Relaxed point defects in CsZn3CdGa3Al2Se9Te3 (P1)

Each is one defect in a periodic cell, named by the atoms that it adds and removes. Nearby atoms may have rearranged, and its site needn't be the most stable one. Unless it was free, the lattice is the bulk crystal's, which may come from another functional.

Ga in place of one Te atom (Al6Cd3Cs3Ga10Se27Te8Zn9, charge +3), loosely relaxed in r2SCAN+rVV10:
66
Lattice="-5.4308 4.8465 7.7664 6.2613 -3.6694 7.821 8.8824 12.1461 -7.8346" pbc="T T T"
Ga 7.834 8.996 -4.437
Se 8.769 10.195 -2.47
Zn 6.277 13.934 -2.544
Se 5.363 11.817 -1.797
Al 10.6 8.876 -1.644
Se 4.453 5.294 -1.373
Se 9.599 6.987 -0.697
Ga 6.166 3.976 -0.419
Ga 3.444 12.357 -0.447
Cs 6.12 8.415 -0.175
Cd 2.536 5.631 0.397
Te 2.652 10.043 0.514
Te 11.721 10.15 0.511
Te 7.818 11.589 0.999
Te 1.385 3.22 1.298
Te 7.085 5.227 1.731
Te 4.411 13.669 1.658
Ga 3.561 1.942 2.192
Ga 9.71 10.464 2.342
Ga 0.725 10.553 2.284
Se 3.536 6.977 2.421
Se 12.583 6.951 2.503
Ga -1.061 4.201 2.725
Se 2.777 -0.235 2.808
Se 8.863 8.305 2.843
Se -0.188 8.381 2.816
Al 6.125 12.091 2.943
Al 8.852 3.679 3.004
Ga 5.099 5.512 3.414
Se 7.933 1.544 3.491
Se 5.246 9.988 3.498
Se -0.728 1.741 3.682
Zn 10.635 7.136 4.025
Zn 1.718 7.457 3.958
Al 1.464 2.98 4.126
Se 4.14 3.282 4.156
Se 10.695 11.648 4.214
Se 1.569 11.761 4.204
Zn 0.944 -0.052 4.389
Zn 7.133 8.796 4.548
Zn -1.858 8.892 4.518
Se 0.604 5.155 4.622
Se 7.109 13.407 4.72
Se 9.717 4.926 4.84
Zn 3.518 10.478 5.134
Zn 6.268 1.98 5.167
Se -2.857 6.647 5.323
Se 6.006 6.65 5.359
Se 5.491 -0.243 5.931
Se 2.641 8.306 6.004
Al 7.767 5.267 6.212
Se 1.706 1.573 6.263
Al -1.158 5.279 6.281
Se 8.12 10.12 6.345
Ga 3.407 0.048 6.886
Se -2.076 3.303 7.135
Se 6.76 3.289 7.107
Cs 9.683 13.236 7.61
Cs 3.545 4.803 7.768
Cd 6.23 10.543 8.141
Cd -0.153 1.972 8.301
Te 0.061 6.423 8.294
Te 5.092 8.083 8.822
Se 1.204 3.123 10.198
Ga 2.685 1.591 11.297
Zn -0.804 3.397 11.692

Ga in place of one Te atom (Al6Cd3Cs3Ga10Se27Te8Zn9, charge -1), loosely relaxed in r2SCAN+rVV10:
66
Lattice="-5.4308 4.8465 7.7664 6.2613 -3.6694 7.821 8.8824 12.1461 -7.8346" pbc="T T T"
Ga 7.892 8.994 -4.38
Zn 6.186 14.106 -2.696
Se 8.776 10.227 -2.459
Se 5.35 11.902 -1.824
Al 10.564 8.918 -1.567
Se 4.607 5.29 -1.362
Se 9.595 6.938 -0.698
Ga 6.223 3.857 -0.371
Ga 3.47 12.355 -0.417
Cs 6.214 8.437 -0.146
Cd 2.67 5.603 0.407
Te 2.718 9.997 0.523
Te 11.69 10.097 0.516
Te 7.845 11.646 1.043
Te 1.652 3.124 1.11
Te 7.208 5.181 1.722
Te 4.442 13.674 1.674
Ga 0.782 10.42 2.321
Ga 9.8 10.519 2.348
Ga 3.576 1.966 2.36
Se 12.56 6.832 2.503
Se 3.629 6.866 2.51
Se 2.625 -0.177 2.852
Se -0.112 8.256 2.881
Se 8.886 8.348 2.868
Al 8.914 3.597 3.029
Al 6.173 12.105 2.984
Al -0.031 3.638 3.056
Ga 5.224 5.352 3.437
Se 5.293 9.978 3.523
Se -0.919 1.471 3.553
Se 8.056 1.478 3.568
Zn 1.703 7.119 4.048
Zn 10.645 7.156 4.034
Se 1.627 11.708 4.192
Se 10.604 11.822 4.188
Se 4.41 3.233 4.255
Zn 0.931 0.255 4.578
Zn -1.789 8.772 4.621
Zn 7.18 8.767 4.576
Se 9.787 4.904 4.839
Se 7.044 13.418 4.782
Se 0.915 4.911 4.89
Zn 6.288 1.855 5.193
Zn 3.537 10.399 5.156
Se 6.106 6.596 5.363
Se -2.848 6.667 5.395
Se 5.401 -0.285 5.963
Se 2.684 8.24 5.994
Al 7.837 5.202 6.229
Al -1.08 5.281 6.189
Se 1.874 1.587 6.351
Se 8.101 10.091 6.407
Se 6.881 3.234 7.136
Se -2.043 3.31 7.073
Ga 3.654 0.441 7.474
Cs 9.698 13.286 7.591
Cs 3.494 4.591 7.772
Cd 0.016 2.005 8.158
Cd 6.168 10.442 8.166
Te 0.084 6.368 8.338
Te 5.133 7.922 8.835
Ga 4.423 1.098 9.666
Se 0.875 3.27 10.283
Ga 2.662 1.867 11.099
Zn -1.025 3.525 11.783

Ga in place of one Te atom (Al6Cd3Cs3Ga10Se27Te8Zn9, charge -3), relaxed in r2SCAN+rVV10:
66
Lattice="-5.4308 4.8465 7.7664 6.2613 -3.6694 7.821 8.8824 12.1461 -7.8346" pbc="T T T"
Ga 7.947 9.128 -4.28
Se 7.085 7.12 -3.438
Zn 6.193 14.076 -2.676
Se 8.886 10.378 -2.384
Se 5.374 11.888 -1.831
Se 4.54 5.122 -1.593
Al 10.614 8.997 -1.475
Se 9.692 6.983 -0.62
Ga 3.467 12.292 -0.421
Cs 6.18 8.443 -0.174
Cd 2.684 5.567 0.245
Te 2.715 9.988 0.459
Te 11.75 10.244 0.58
Te 1.623 3.148 1.123
Te 7.839 11.652 1.091
Te 7.181 5.138 1.597
Te 4.436 13.673 1.683
Ga 3.576 2.008 2.334
Se 3.558 6.844 2.401
Ga 9.814 10.508 2.368
Se 12.614 6.92 2.499
Se -0.597 7.469 2.554
Ga 0.802 9.992 2.725
Se 2.658 -0.127 2.911
Al 8.949 3.554 2.907
Se 8.879 8.347 2.869
Al 6.157 12.146 3.023
Al -0.075 3.686 3.085
Ga 5.211 5.385 3.339
Se 8.049 1.447 3.479
Se -0.865 1.498 3.613
Se 5.258 10.034 3.575
Zn 1.48 7.059 3.847
Zn 10.677 7.163 4.006
Se 4.431 3.268 4.208
Se 10.541 11.744 4.279
Zn -1.875 8.477 4.427
Zn 7.172 8.819 4.577
Zn 1.034 0.385 4.684
Se 9.787 4.903 4.71
Se 7.055 13.457 4.823
Se 0.923 4.874 4.96
Zn 6.32 1.859 5.115
Zn 3.464 10.558 5.185
Se 6.114 6.613 5.266
Se -2.964 6.536 5.5
Se 2.581 8.26 5.765
Se 5.406 -0.204 6.033
Al 7.899 5.262 6.148
Al -1.104 5.234 6.216
Se 8.11 10.086 6.437
Se 1.95 1.709 6.467
Se 6.941 3.272 7.001
Se -2.047 3.263 7.116
Ga 0.761 8.649 7.264
Cs 3.521 4.747 7.639
Ga 3.788 0.67 7.662
Cs 9.668 13.279 7.666
Cd 0.031 2.02 8.222
Te 0.079 6.343 8.332
Cd 6.2 10.36 8.255
Te 5.26 7.842 8.896
Ga 4.607 1.505 9.819
Se 0.889 3.224 10.37
Ga 2.64 1.701 11.163
Zn -0.997 3.567 11.858

Ga in place of one Te atom (Al6Cd3Cs3Ga10Se27Te8Zn9, charge +2, atomic moments summing to 0.6 μB), loosely relaxed in r2SCAN+rVV10:
66
Lattice="-5.4308 4.8465 7.7664 6.2613 -3.6694 7.821 8.8824 12.1461 -7.8346" pbc="T T T"
Ga 7.904 9.026 -4.413
Zn 6.181 14.042 -2.698
Se 8.793 10.263 -2.486
Se 5.382 11.871 -1.845
Al 10.537 8.882 -1.619
Se 4.744 5.193 -1.546
Se 9.589 6.902 -0.737
Ga 3.497 12.343 -0.445
Cs 6.296 8.482 -0.259
Cd 2.897 6.121 -0.124
Te 2.73 9.971 0.497
Te 11.653 9.979 0.536
Te 7.826 11.621 1.015
Te 7.23 5.195 1.677
Te 4.447 13.662 1.653
Ga 2.182 3.926 2.318
Ga 0.827 10.501 2.297
Ga 9.735 10.47 2.324
Ga 3.67 1.915 2.446
Se 3.28 6.155 2.505
Se 12.576 6.865 2.479
Se -0.078 8.314 2.771
Se 2.647 -0.159 2.879
Se 8.868 8.302 2.851
Al 6.132 12.06 2.948
Al 8.954 3.591 3.007
Al -0.238 3.69 3.144
Se 5.242 9.913 3.441
Se -0.904 1.487 3.483
Se 8.034 1.474 3.534
Ga 5.36 5.201 3.467
Zn 10.669 7.159 4.005
Zn 1.494 7.174 4.152
Se 1.647 11.746 4.178
Se 10.557 11.736 4.218
Se 4.452 3.164 4.395
Zn -1.805 8.707 4.467
Zn 7.165 8.818 4.525
Zn 0.953 0.285 4.624
Se 9.774 4.908 4.824
Se 7.037 13.368 4.758
Se 0.731 4.926 4.97
Zn 3.544 10.4 5.102
Zn 6.35 1.747 5.243
Se 6.048 6.634 5.29
Se -2.912 6.654 5.38
Se 2.719 8.184 5.95
Se 5.424 -0.351 6.082
Al 7.813 5.289 6.166
Al -1.241 5.245 6.311
Se 1.908 1.616 6.423
Se 8.119 10.07 6.379
Se -2.117 3.232 7.105
Se 6.844 3.295 7.089
Ga 3.494 0.159 7.424
Ga 0.863 8.657 7.395
Cs 3.468 4.77 7.701
Cs 9.709 13.309 7.684
Cd 6.204 10.479 8.136
Cd -0.035 1.974 8.183
Te 0.023 6.367 8.36
Te 5.162 7.965 8.807
Te 4.479 1.539 9.508
Se 0.917 3.231 10.29
Ga 2.48 1.716 11.258
Zn -0.991 3.453 11.831

Ga in place of one Te atom (Al6Cd3Cs3Ga10Se27Te8Zn9, charge -2, atomic moments summing to 0.5 μB), loosely relaxed in r2SCAN+rVV10:
66
Lattice="-5.4308 4.8465 7.7664 6.2613 -3.6694 7.821 8.8824 12.1461 -7.8346" pbc="T T T"
Ga 7.898 9.012 -4.369
Zn 6.187 14.126 -2.702
Se 8.78 10.25 -2.452
Se 5.354 11.91 -1.832
Al 10.56 8.938 -1.537
Se 4.6 5.253 -1.408
Se 9.601 6.934 -0.692
Ga 6.202 3.829 -0.385
Ga 3.468 12.334 -0.419
Cs 6.209 8.43 -0.17
Cd 2.665 5.578 0.372
Te 2.72 9.982 0.514
Te 11.7 10.117 0.523
Te 1.642 3.123 1.129
Te 7.844 11.643 1.056
Te 7.198 5.17 1.702
Te 4.439 13.667 1.669
Ga 9.823 10.522 2.348
Ga 3.569 1.971 2.362
Ga 0.763 10.334 2.362
Se 3.612 6.846 2.489
Se 12.577 6.851 2.489
Se -0.179 8.113 2.792
Se 2.619 -0.164 2.883
Se 8.886 8.353 2.866
Al 8.911 3.576 3.003
Al -0.09 3.723 3.038
Al 6.17 12.108 2.991
Ga 5.21 5.341 3.422
Se 5.28 9.984 3.53
Se -0.91 1.519 3.556
Se 8.059 1.46 3.563
Zn 1.649 7.04 4.02
Zn 10.661 7.169 4.017
Se 1.624 11.741 4.194
Se 10.58 11.809 4.21
Se 4.407 3.229 4.263
Zn 0.929 0.31 4.61
Zn -1.791 8.688 4.589
Zn 7.176 8.773 4.57
Se 9.797 4.908 4.792
Se 7.03 13.417 4.795
Se 0.925 4.861 4.944
Zn 6.285 1.831 5.188
Zn 3.509 10.419 5.156
Se 6.112 6.593 5.335
Se -2.865 6.629 5.422
Se 2.636 8.239 5.935
Se 5.384 -0.276 5.994
Al 7.862 5.211 6.197
Al -1.087 5.262 6.207
Se 1.896 1.587 6.402
Se 8.099 10.083 6.412
Se 6.91 3.247 7.093
Se -2.052 3.295 7.1
Ga 3.711 0.517 7.609
Cs 9.698 13.302 7.589
Cs 3.488 4.591 7.776
Cd 0.023 2.013 8.178
Cd 6.169 10.424 8.178
Te 0.087 6.344 8.352
Te 5.138 7.901 8.829
Ga 4.62 1.485 9.645
Se 0.87 3.24 10.319
Ga 2.715 1.807 11.061
Zn -1.025 3.531 11.808

Ga in place of one Cs atom (Al6Cd3Cs2Ga10Se27Te9Zn9, charge +2), loosely relaxed in r2SCAN+rVV10:
66
Lattice="-5.4308 4.8465 7.7664 6.2613 -3.6694 7.821 8.8824 12.1461 -7.8346" pbc="T T T"
Ga 7.866 9.098 -4.413
Zn 6.19 14.083 -2.661
Se 8.748 10.301 -2.474
Se 5.332 11.912 -1.859
Al 10.498 8.902 -1.633
Se 4.623 5.273 -1.427
Se 9.535 6.949 -0.728
Ga 3.468 12.436 -0.459
Ga 6.231 3.833 -0.379
Cs 6.211 8.46 -0.185
Cd 2.835 5.502 0.451
Te 11.62 10.035 0.516
Te 2.752 10.053 0.517
Te 1.592 3.109 1.033
Te 7.792 11.684 0.996
Te 7.178 5.206 1.696
Te 4.418 13.718 1.657
Ga 0.824 10.688 2.194
Ga 3.579 1.968 2.312
Ga 9.683 10.526 2.309
Se 12.491 6.851 2.426
Se 3.654 6.898 2.477
Se 8.831 8.357 2.835
Se 2.619 -0.149 2.871
Al 8.87 3.63 3.01
Al 6.121 12.124 2.951
Al 0.024 3.551 3.062
Se 0.004 8.447 3.072
Ga 5.238 5.358 3.438
Se -0.984 1.484 3.496
Se 5.242 9.998 3.468
Se 7.929 1.538 3.599
Zn 10.624 7.201 3.984
Zn 1.876 7.026 4.121
Se 4.261 3.294 4.241
Se 1.599 11.801 4.156
Se 10.554 11.766 4.204
Zn 7.132 8.817 4.537
Zn 0.911 0.309 4.583
Zn -2.037 8.825 4.703
Se 0.84 4.907 4.829
Se 9.776 4.93 4.816
Se 7.02 13.403 4.769
Zn 6.023 1.831 5.058
Zn 3.508 10.452 5.101
Se 6.048 6.655 5.348
Se -2.869 6.628 5.386
Se 5.353 -0.294 5.995
Se 2.697 8.287 5.989
Al -1.087 5.252 6.238
Al 7.872 5.426 6.175
Se 1.856 1.716 6.355
Se 8.042 10.108 6.388
Se 7.01 3.253 7.025
Se -2.091 3.31 7.089
Ga 3.361 0.153 7.203
Cs 9.62 13.228 7.635
Cd 6.074 10.382 8.13
Cd -0.036 2.026 8.172
Te 0.12 6.338 8.337
Te 5.001 7.824 8.762
Ga 5.783 3.458 9.021
Te 4.386 1.373 9.525
Se 0.909 3.297 10.278
Ga 2.371 1.801 11.334
Zn -1.056 3.461 11.759

Ga in place of one Cs atom (Al6Cd3Cs2Ga10Se27Te9Zn9, charge +1, atomic moments summing to 0.6 μB), relaxed in r2SCAN+rVV10:
66
Lattice="-5.4308 4.8465 7.7664 6.2613 -3.6694 7.821 8.8824 12.1461 -7.8346" pbc="T T T"
Ga 7.878 9.08 -4.417
Zn 6.198 14.07 -2.668
Se 8.763 10.292 -2.485
Se 5.332 11.894 -1.857
Al 10.51 8.906 -1.615
Se 4.595 5.278 -1.376
Se 9.55 6.938 -0.727
Ga 6.21 3.83 -0.371
Ga 3.462 12.391 -0.448
Cs 6.206 8.45 -0.167
Cd 2.739 5.564 0.458
Te 2.741 10.027 0.518
Te 11.643 10.035 0.523
Te 1.606 3.108 1.035
Te 7.81 11.665 1.007
Te 7.188 5.174 1.707
Te 4.433 13.698 1.655
Ga 3.583 1.972 2.322
Ga 9.712 10.502 2.317
Ga 0.816 10.615 2.255
Se 12.5 6.833 2.423
Se 3.655 6.898 2.492
Se 8.841 8.338 2.842
Se 2.63 -0.154 2.873
Al -0.003 3.597 3.024
Al 8.876 3.581 3.003
Se -0.001 8.41 3.023
Al 6.141 12.117 2.96
Ga 5.229 5.354 3.438
Se -0.965 1.501 3.496
Se 5.247 9.998 3.481
Se 7.956 1.493 3.61
Zn 10.627 7.165 3.988
Zn 1.821 7.04 4.082
Se 4.291 3.28 4.247
Se 1.609 11.801 4.174
Se 10.564 11.754 4.206
Zn 7.133 8.793 4.538
Zn 0.933 0.322 4.584
Zn -1.92 8.819 4.659
Se 0.853 4.892 4.826
Se 9.785 4.9 4.8
Se 7.022 13.414 4.774
Zn 6.101 1.876 5.131
Zn 3.496 10.427 5.112
Se 6.075 6.633 5.345
Se -2.846 6.626 5.366
Se 5.367 -0.277 6.019
Se 2.671 8.269 5.984
Al -1.079 5.25 6.225
Al 7.87 5.343 6.173
Se 1.872 1.694 6.374
Se 8.055 10.087 6.387
Se -2.072 3.297 7.084
Se 6.966 3.271 7.069
Ga 3.42 0.201 7.308
Cs 9.647 13.234 7.62
Cd 6.088 10.361 8.125
Cd -0.017 2.02 8.18
Te 0.12 6.326 8.342
Ga 5.164 4.001 8.708
Te 5.03 7.806 8.761
Te 4.421 1.457 9.512
Se 0.91 3.267 10.3
Ga 2.441 1.768 11.287
Zn -1.035 3.494 11.792

Ga in place of one Cd atom (Al6Cd2Cs3Ga10Se27Te9Zn9, charge +1), relaxed in r2SCAN+rVV10:
66
Lattice="-5.4308 4.8465 7.7664 6.2613 -3.6694 7.821 8.8824 12.1461 -7.8346" pbc="T T T"
Ga 7.891 9.038 -4.368
Zn 6.223 14.053 -2.678
Se 8.788 10.284 -2.457
Se 5.365 11.891 -1.819
Al 10.539 8.905 -1.598
Se 4.453 5.261 -1.244
Se 9.579 6.938 -0.709
Ga 3.478 12.367 -0.419
Ga 6.206 3.84 -0.342
Cs 6.212 8.455 -0.177
Ga 2.707 5.558 0.43
Te 2.735 10.018 0.541
Te 11.67 9.992 0.549
Te 7.826 11.624 1.044
Te 1.703 3.227 1.081
Te 7.217 5.195 1.695
Te 4.444 13.667 1.689
Ga 0.798 10.523 2.32
Ga 9.746 10.47 2.344
Ga 3.616 1.983 2.412
Se 3.562 6.757 2.37
Se 12.579 6.878 2.497
Se 2.66 -0.145 2.882
Se 8.861 8.31 2.882
Se -0.12 8.38 2.884
Al 8.926 3.606 3.016
Al -0.055 3.655 3.027
Al 6.147 12.07 2.99
Ga 5.255 5.32 3.408
Se -0.893 1.51 3.506
Se 8.009 1.495 3.548
Se 5.271 9.93 3.524
Zn 1.637 7.15 3.992
Zn 10.667 7.168 4.023
Se 10.587 11.737 4.223
Se 1.623 11.754 4.219
Se 4.427 3.241 4.31
Zn 0.962 0.299 4.611
Zn -1.846 8.8 4.578
Zn 7.17 8.764 4.599
Se 0.857 4.928 4.834
Se 9.826 4.905 4.814
Se 7.041 13.398 4.78
Zn 3.527 10.414 5.145
Zn 6.304 1.828 5.237
Se 6.102 6.536 5.356
Se -2.851 6.63 5.353
Se 2.613 8.245 5.945
Se 5.407 -0.308 6.041
Al 7.922 5.217 6.229
Al -1.1 5.251 6.21
Se 1.912 1.613 6.431
Se 8.106 10.097 6.404
Se -2.047 3.282 7.083
Se 7.127 3.143 7.195
Ga 3.515 0.182 7.438
Cs 9.71 13.263 7.629
Cs 3.518 4.748 7.683
Cd -0.022 1.975 8.192
Cd 6.182 10.492 8.162
Te 0.058 6.351 8.347
Te 5.137 7.978 8.815
Te 4.5 1.528 9.522
Se 0.936 3.227 10.297
Ga 2.517 1.717 11.242
Zn -0.993 3.489 11.813

Ga in place of one Cd atom (Al6Cd2Cs3Ga10Se27Te9Zn9, charge -1), relaxed in r2SCAN+rVV10:
66
Lattice="-5.4308 4.8465 7.7664 6.2613 -3.6694 7.821 8.8824 12.1461 -7.8346" pbc="T T T"
Ga 7.904 8.988 -4.361
Zn 6.223 14.034 -2.676
Se 8.798 10.253 -2.458
Se 5.345 11.871 -1.819
Al 10.556 8.886 -1.595
Se 4.669 5.118 -1.247
Se 9.608 6.919 -0.696
Ga 3.453 12.319 -0.405
Cs 6.159 8.311 -0.086
Ga 2.601 6.064 0.209
Te 11.692 9.994 0.538
Te 2.733 9.974 0.557
Te 1.672 3.365 0.981
Te 7.829 11.59 1.03
Te 4.436 13.679 1.667
Te 7.231 5.093 1.778
Ga 3.491 2.084 2.277
Ga 9.768 10.458 2.334
Ga 0.839 10.448 2.373
Se 3.694 6.792 2.523
Se 12.553 6.816 2.537
Se 2.646 -0.118 2.85
Se -0.028 8.293 2.909
Se 8.882 8.309 2.873
Al 0.004 3.625 2.952
Al 6.162 12.12 2.971
Al 8.932 3.566 3.102
Se -0.905 1.503 3.508
Ga 5.25 5.352 3.517
Se 5.295 10.003 3.504
Se 8.073 1.441 3.646
Zn 1.802 7.128 4.015
Zn 10.62 7.087 4.061
Se 4.347 3.213 4.207
Se 10.584 11.717 4.222
Se 1.649 11.724 4.259
Zn 0.96 0.281 4.574
Zn -1.699 8.783 4.647
Zn 7.186 8.822 4.57
Se 0.855 4.897 4.8
Se 7.055 13.434 4.764
Se 9.76 4.876 4.929
Zn 6.236 1.904 5.171
Zn 3.556 10.362 5.165
Se -2.829 6.595 5.333
Se 6.153 6.726 5.365
Se 5.399 -0.285 5.998
Se 2.805 8.16 5.991
Al -1.073 5.225 6.188
Al 7.756 5.239 6.255
Se 1.898 1.586 6.413
Se 8.13 10.119 6.425
Se 6.425 3.47 6.986
Se -2.035 3.254 7.078
Ga 3.538 0.199 7.423
Ga 0.914 8.597 7.401
Cs 3.347 4.8 7.699
Cd -0.014 1.948 8.188
Cd 6.185 10.425 8.177
Te 0.02 6.3 8.347
Te 5.168 7.929 8.908
Te 4.504 1.528 9.51
Se 0.936 3.184 10.299
Ga 2.544 1.689 11.237
Zn -1.014 3.547 11.777
Cs 0.888 1.184 15.505

Ga in place of one Zn atom (Al6Cd3Cs3Ga10Se27Te9Zn8, charge +1), relaxed in r2SCAN+rVV10:
66
Lattice="-5.4308 4.8465 7.7664 6.2613 -3.6694 7.821 8.8824 12.1461 -7.8346" pbc="T T T"
Ga 7.905 9.01 -4.366
Ga 6.192 14.077 -2.66
Se 8.786 10.26 -2.441
Se 5.358 11.942 -1.841
Al 10.542 8.881 -1.582
Se 4.59 5.244 -1.356
Se 9.58 6.929 -0.684
Ga 6.222 3.837 -0.367
Ga 3.441 12.387 -0.382
Cs 6.192 8.364 -0.126
Cd 2.652 5.626 0.389
Te 2.757 10.019 0.52
Te 11.694 10.001 0.545
Te 7.818 11.592 1.047
Te 1.606 3.112 1.075
Te 7.2 5.15 1.725
Te 4.464 13.687 1.687
Ga 9.754 10.418 2.303
Ga 0.825 10.489 2.329
Ga 3.544 1.985 2.387
Se 3.631 6.861 2.485
Se 12.597 6.866 2.506
Se 2.647 -0.179 2.896
Se -0.069 8.333 2.856
Se 8.861 8.293 2.887
Al 8.924 3.59 3.033
Al -0.036 3.659 3.016
Al 6.15 12.08 3.003
Ga 5.223 5.363 3.435
Se 5.27 9.961 3.526
Se -0.945 1.512 3.572
Se 8.035 1.467 3.553
Zn 10.659 7.108 3.993
Zn 1.724 7.18 4.01
Se 1.641 11.744 4.223
Se 10.6 11.724 4.206
Se 4.385 3.243 4.258
Zn 0.975 0.248 4.634
Zn -1.768 8.81 4.563
Zn 7.148 8.77 4.594
Se 0.863 4.927 4.825
Se 9.825 4.898 4.842
Se 7.047 13.4 4.792
Zn 6.289 1.9 5.19
Zn 3.529 10.388 5.171
Se -2.843 6.634 5.354
Se 6.107 6.606 5.359
Se 5.418 -0.272 6.026
Se 2.677 8.213 6
Al 7.868 5.24 6.21
Al -1.075 5.279 6.19
Se 1.909 1.613 6.419
Se 8.105 10.114 6.396
Se -2.041 3.26 7.075
Se 6.904 3.28 7.108
Ga 3.536 0.201 7.426
Cs 9.688 13.239 7.613
Cs 3.519 4.779 7.654
Cd 0.019 1.919 8.214
Cd 6.178 10.471 8.17
Te 0.034 6.335 8.352
Te 5.162 7.965 8.847
Te 4.515 1.538 9.517
Se 0.927 3.201 10.309
Ga 2.566 1.75 11.241
Zn -1.002 3.5 11.838

Ga in place of one Zn atom (Al6Cd3Cs3Ga10Se27Te9Zn8, charge -1), relaxed in r2SCAN+rVV10:
66
Lattice="-5.4308 4.8465 7.7664 6.2613 -3.6694 7.821 8.8824 12.1461 -7.8346" pbc="T T T"
Ga 7.815 8.847 -4.361
Zn 6.199 14.123 -2.696
Se 8.363 9.759 -2.258
Se 5.373 11.928 -1.837
Al 10.389 8.798 -1.573
Se 4.633 5.236 -1.391
Se 9.629 6.769 -0.635
Ga 3.505 12.371 -0.415
Cs 6.166 8.328 0.035
Cd 2.692 5.622 0.355
Te 2.77 9.998 0.485
Te 11.589 10.078 0.454
Te 7.831 11.689 1.018
Te 1.628 3.161 1.064
Te 7.251 5.132 1.71
Te 4.409 13.682 1.717
Ga 3.578 2.008 2.338
Ga 0.835 10.339 2.283
Ga 9.757 10.529 2.318
Se 3.651 6.848 2.481
Se 12.607 6.815 2.513
Se -0.089 8.217 2.835
Se 8.907 8.348 2.846
Se 2.664 -0.077 2.894
Al -0.083 3.641 2.988
Al 8.968 3.576 3.032
Al 6.167 12.135 2.98
Ga 5.265 5.357 3.413
Se -0.995 1.56 3.47
Se 5.319 9.99 3.504
Se 8.067 1.467 3.565
Zn 1.715 7.096 4.005
Zn 10.687 7.168 4.013
Zn 4.38 -1.273 4.069
Se 4.416 3.262 4.233
Se 1.6 11.559 4.167
Se 10.536 11.791 4.225
Zn -1.758 8.752 4.563
Zn 7.213 8.799 4.553
Se 0.851 4.891 4.809
Se 9.858 4.909 4.812
Se 6.937 13.467 4.808
Ga 0.86 0.155 4.937
Zn 3.557 10.356 5.149
Zn 6.284 1.886 5.18
Se 6.164 6.624 5.318
Se -2.839 6.629 5.369
Se 2.718 8.176 5.951
Se 5.371 -0.235 6.054
Al -1.078 5.248 6.206
Al 7.908 5.237 6.173
Se 8.149 10.104 6.387
Se 2.073 2.005 6.552
Se -2.063 3.301 7.1
Se 6.938 3.288 7.078
Ga 3.476 0.332 7.432
Ga 0.843 8.669 7.357
Cs 3.597 4.875 7.704
Cs 9.667 13.286 7.703
Cd 0.033 2.058 8.185
Cd 6.264 10.417 8.181
Te 0.089 6.364 8.31
Te 5.207 7.935 8.861
Te 4.489 1.581 9.535
Se 0.897 3.257 10.364
Ga 2.516 1.756 11.248

Ga in place of one Al atom (Al5Cd3Cs3Ga10Se27Te9Zn9, charge -2), loosely relaxed in r2SCAN+rVV10:
66
Lattice="-5.4308 4.8465 7.7664 6.2613 -3.6694 7.821 8.8824 12.1461 -7.8346" pbc="T T T"
Ga 7.91 9.066 -4.457
Zn 6.07 14.214 -2.619
Se 8.761 10.294 -2.525
Se 5.317 11.921 -1.855
Al 10.578 8.939 -1.746
Se 4.644 5.313 -1.36
Se 9.564 7.004 -0.783
Ga 3.429 12.375 -0.476
Ga 6.203 3.819 -0.352
Cs 6.244 8.521 -0.112
Cs 3.468 16.913 0.024
Te 11.786 9.968 0.264
Cd 2.675 5.627 0.354
Te 2.703 10.021 0.492
Te 1.61 3.153 1.079
Te 8.178 11.403 1.245
Te 4.475 13.597 1.612
Te 7.187 5.167 1.684
Ga 0.803 10.527 2.283
Ga 3.536 1.973 2.356
Se 3.613 6.871 2.469
Se 12.507 6.887 2.502
Se -0.067 8.367 2.825
Ga 10.325 10.02 2.842
Se 2.644 -0.157 2.937
Se 8.571 7.989 2.901
Al 6.285 11.99 2.851
Al -0.087 3.645 3.017
Al 8.915 3.629 3.025
Ga 5.21 5.366 3.409
Se 8.072 1.491 3.53
Se 5.232 9.958 3.491
Se -0.996 1.558 3.602
Zn 1.69 7.158 4
Zn 10.513 7.175 4.028
Se 4.394 3.24 4.221
Se 1.614 11.799 4.158
Zn 0.911 0.357 4.623
Zn 7.063 8.695 4.588
Zn -1.714 8.844 4.577
Se 7.041 13.377 4.633
Se 10.491 12.095 4.67
Se 0.879 4.925 4.8
Se 9.79 4.849 4.881
Zn 6.301 1.896 5.143
Zn 3.499 10.439 5.111
Se 5.989 6.52 5.415
Se -2.737 6.741 5.385
Se 5.472 -0.24 5.955
Se 2.645 8.256 5.959
Ga -1.07 5.229 6.245
Al 7.819 5.207 6.208
Se 1.92 1.65 6.424
Se 8.036 10.088 6.354
Se 6.882 3.238 7.107
Se -1.941 3.238 7.2
Ga 3.545 0.166 7.332
Cs 3.496 4.732 7.695
Cd 6.14 10.563 8.121
Cd 0.015 1.778 8.284
Te 0.062 6.336 8.363
Te 5.133 8.028 8.821
Te 4.428 1.481 9.545
Se 0.981 3.259 10.276
Ga 2.503 1.774 11.377
Zn -0.948 3.474 11.782
